Relaxed structures: YSeH

In YSeH, every Se atom was replaced by S or Te. Each began in the structure of YSeH, and the atoms and the lattice relaxed within its symmetry.

YSeH (P63/mmc), relaxed in r2SCAN (VASP):
{"group": "P6_3/mmc", "cell": {"a": 3.844, "c": 7.841}, "sites": [["H", "2d", "1/3", "2/3", 0.75], ["Se", "2a", 0, 0, 0], ["Y", "2c", "1/3", "2/3", 0.25]]}

YSeH (P63/mmc), relaxed in PBEsol (Quantum ESPRESSO):
{"group": "P6_3/mmc", "cell": {"a": 3.797, "c": 7.713}, "sites": [["H", "2d", "1/3", "2/3", 0.75], ["Se", "2a", 0, 0, 0], ["Y", "2c", "1/3", "2/3", 0.25]]}

YSeH (P63/mmc), relaxed in LDA (VASP):
{"group": "P6_3/mmc", "cell": {"a": 3.771, "c": 7.653}, "sites": [["H", "2d", "1/3", "2/3", 0.75], ["Se", "2a", 0, 0, 0], ["Y", "2c", "1/3", "2/3", 0.25]]}

YSeH (P63/mmc), relaxed in optPBE-vdW (VASP):
{"group": "P6_3/mmc", "cell": {"a": 3.861, "c": 7.9}, "sites": [["H", "2d", "1/3", "2/3", 0.75], ["Se", "2a", 0, 0, 0], ["Y", "2c", "1/3", "2/3", 0.25]]}

YSeH (P63/mmc), relaxed in WC (SIESTA):
{"group": "P6_3/mmc", "cell": {"a": 3.812, "c": 7.75}, "sites": [["H", "2d", "1/3", "2/3", 0.75], ["Se", "2a", 0, 0, 0], ["Y", "2c", "1/3", "2/3", 0.25]]}

YSH (P63/mmc), relaxed in r2SCAN (VASP):
{"group": "P6_3/mmc", "cell": {"a": 3.761, "c": 7.429}, "sites": [["H", "2d", "1/3", "2/3", 0.75], ["S", "2a", 0, 0, 0], ["Y", "2c", "1/3", "2/3", 0.25]]}

YSH (P63/mmc), relaxed in LDA (VASP):
{"group": "P6_3/mmc", "cell": {"a": 3.693, "c": 7.238}, "sites": [["H", "2d", "1/3", "2/3", 0.75], ["S", "2a", 0, 0, 0], ["Y", "2c", "1/3", "2/3", 0.25]]}

YSH (P63/mmc), relaxed in optPBE-vdW (VASP):
{"group": "P6_3/mmc", "cell": {"a": 3.776, "c": 7.466}, "sites": [["H", "2d", "1/3", "2/3", 0.75], ["S", "2a", 0, 0, 0], ["Y", "2c", "1/3", "2/3", 0.25]]}

YSH (P63/mmc), relaxed in WC (SIESTA):
{"group": "P6_3/mmc", "cell": {"a": 3.728, "c": 7.316}, "sites": [["H", "2d", "1/3", "2/3", 0.75], ["S", "2a", 0, 0, 0], ["Y", "2c", "1/3", "2/3", 0.25]]}

YTeH (P63/mmc), relaxed in PBEsol (Quantum ESPRESSO):
{"group": "P6_3/mmc", "cell": {"a": 3.933, "c": 8.45}, "sites": [["H", "2d", "1/3", "2/3", 0.75], ["Te", "2a", 0, 0, 0], ["Y", "2c", "1/3", "2/3", 0.25]]}

YTeH (P63/mmc), relaxed in LDA (VASP):
{"group": "P6_3/mmc", "cell": {"a": 3.903, "c": 8.381}, "sites": [["H", "2d", "1/3", "2/3", 0.75], ["Te", "2a", 0, 0, 0], ["Y", "2c", "1/3", "2/3", 0.25]]}

YTeH (P63/mmc), relaxed in optPBE-vdW (VASP):
{"group": "P6_3/mmc", "cell": {"a": 4.003, "c": 8.637}, "sites": [["H", "2d", "1/3", "2/3", 0.75], ["Te", "2a", 0, 0, 0], ["Y", "2c", "1/3", "2/3", 0.25]]}

YTeH (P63/mmc), relaxed in WC (SIESTA):
{"group": "P6_3/mmc", "cell": {"a": 3.949, "c": 8.471}, "sites": [["H", "2d", "1/3", "2/3", 0.75], ["Te", "2a", 0, 0, 0], ["Y", "2c", "1/3", "2/3", 0.25]]}

YSH (P63/mmc), held on the lattice of YSeH, relaxed in r2SCAN (VASP):
{"group": "P6_3/mmc", "cell": {"a": 3.844, "c": 7.841}, "sites": [["H", "2d", "1/3", "2/3", 0.75], ["S", "2a", 0, 0, 0], ["Y", "2c", "1/3", "2/3", 0.25]]}

YSH (P63/mmc), held on the lattice of YSeH, relaxed in PBEsol (Quantum ESPRESSO):
{"group": "P6_3/mmc", "cell": {"a": 3.797, "c": 7.713}, "sites": [["H", "2d", "1/3", "2/3", 0.75], ["S", "2a", 0, 0, 0], ["Y", "2c", "1/3", "2/3", 0.25]]}

YSH (P63/mmc), held on the lattice of YSeH, relaxed in LDA (VASP):
{"group": "P6_3/mmc", "cell": {"a": 3.77, "c": 7.652}, "sites": [["H", "2d", "1/3", "2/3", 0.75], ["S", "2a", 0, 0, 0], ["Y", "2c", "1/3", "2/3", 0.25]]}

YSH (P63/mmc), held on the lattice of YSeH, relaxed in optPBE-vdW (VASP):
{"group": "P6_3/mmc", "cell": {"a": 3.861, "c": 7.9}, "sites": [["H", "2d", "1/3", "2/3", 0.75], ["S", "2a", 0, 0, 0], ["Y", "2c", "1/3", "2/3", 0.25]]}

YSH (P63/mmc), held on the lattice of YSeH, relaxed in WC (SIESTA):
{"group": "P6_3/mmc", "cell": {"a": 3.812, "c": 7.75}, "sites": [["H", "2d", "1/3", "2/3", 0.75], ["S", "2a", 0, 0, 0], ["Y", "2c", "1/3", "2/3", 0.25]]}
